Relaxed surfaces of ScTa2C3 (C2/m)

Miller indices refer to the conventional cell with roughly a = 5.5 Å, b = 9.5 Å, c = 5.5 Å, beta = 109.5°. A slab's termination, or an adsorbate's site, needn't be the most stable one. Unless it was free, the lattice is the bulk crystal's, which may come from another functional.

A (10-1) slab (30 C, 10 Sc and 20 Ta atoms), relaxed in r2SCAN:
60
Lattice="6.3784 0 0 0 9.5368 0 0 0 23.9837" pbc="T T F"
C 1.633 3.228 7.438
C 1.633 6.309 7.438
C 1.679 0 7.511
C 4.685 0 7.482
Sc 0.002 1.601 7.463
C 4.759 3.223 7.51
C 4.759 6.314 7.51
Sc 0.002 7.936 7.463
Ta 3.183 1.59 7.632
Ta 3.183 7.947 7.632
Ta 0.017 4.768 7.659
Ta 3.185 4.768 7.675
C 3.206 1.569 9.676
C 6.35 1.562 9.74
C 3.241 4.768 9.731
C 6.326 4.768 9.716
C 3.206 7.967 9.676
C 6.35 7.975 9.74
Ta 1.535 0 9.771
Ta 4.81 0 9.788
Ta 4.803 3.118 9.781
Sc 1.582 3.162 9.793
Sc 1.582 6.375 9.793
Ta 4.803 6.418 9.781
C 1.524 0 11.997
C 4.817 0 11.987
Sc 3.171 1.579 11.992
Ta 6.36 1.604 11.992
C 1.56 3.205 12.034
C 4.782 3.205 11.95
Ta 3.171 4.768 11.992
Ta 6.36 4.768 11.992
C 1.56 6.332 12.034
C 4.782 6.332 11.95
Ta 6.36 7.933 11.992
Sc 3.171 7.958 11.992
Ta 1.532 0 14.195
Ta 4.806 0 14.212
C 6.37 1.562 14.244
Ta 1.539 3.118 14.203
Sc 4.76 3.162 14.191
Ta 1.539 6.418 14.203
Sc 4.76 6.375 14.191
C 6.37 7.975 14.244
C 3.135 1.569 14.307
C 0.016 4.768 14.268
C 3.101 4.768 14.253
C 3.135 7.967 14.307
Ta 3.157 4.768 16.309
Ta 6.325 4.768 16.324
Ta 3.159 1.59 16.352
Ta 3.159 7.947 16.352
C 1.657 0 16.502
C 4.663 0 16.473
Sc 6.34 1.601 16.521
C 1.583 3.223 16.473
C 4.709 3.228 16.546
C 1.583 6.314 16.473
C 4.709 6.309 16.546
Sc 6.34 7.936 16.521

A (131) slab (30 C, 10 Sc and 20 Ta atoms), relaxed in r2SCAN:
60
Lattice="7.126 0 0 2.8701 8.5365 0 0 0 23.992" pbc="T T F"
C 5.371 5.397 7.446
Sc 6.073 0.346 7.464
C 3.844 1.028 7.503
C 6.855 2.534 7.498
Sc 4.637 3.221 7.467
C 2.459 3.934 7.511
C 8.212 6.712 7.511
C 3.995 8.159 7.452
Ta 1.781 1.78 7.634
Ta 7.507 4.628 7.653
Ta 3.236 6.052 7.662
Ta 6.058 7.462 7.661
C 6.013 0.369 9.749
C 1.792 1.809 9.677
C 4.631 3.165 9.745
C 7.53 4.615 9.682
C 3.183 6.031 9.716
C 6.114 7.488 9.726
Ta 3.941 1.085 9.754
Ta 6.716 2.461 9.789
Ta 2.55 3.889 9.813
Sc 5.36 5.316 9.795
Ta 8.212 6.813 9.789
Sc 3.924 8.194 9.793
C 3.942 1.044 11.947
Ta 6.062 0.352 12.017
Sc 1.77 1.775 12.002
C 6.726 2.468 11.992
Ta 4.626 3.195 11.996
C 2.526 3.923 12
Sc 7.481 4.616 11.99
C 5.31 5.347 12.045
Ta 3.19 6.039 11.975
C 8.206 6.783 11.954
Ta 6.061 7.464 11.996
C 3.916 8.144 12.038
Sc 3.892 1.075 14.197
Ta 6.701 2.502 14.179
C 4.621 3.226 14.247
Ta 2.535 3.93 14.203
Ta 5.311 5.306 14.238
C 3.239 6.022 14.243
Sc 8.198 6.734 14.199
Ta 3.91 8.114 14.203
C 6.068 0.36 14.276
C 1.722 1.776 14.31
C 7.46 4.582 14.315
C 6.008 7.439 14.266
Ta 6.016 0.339 16.33
Ta 1.744 1.763 16.339
Ta 6.064 7.466 16.331
Ta 7.471 4.611 16.358
C 3.88 0.994 16.546
C 6.793 2.457 16.481
Sc 4.614 3.17 16.525
C 2.397 3.857 16.494
C 5.408 5.363 16.489
Sc 3.179 6.045 16.528
C 8.127 6.769 16.54
C 3.91 8.215 16.481
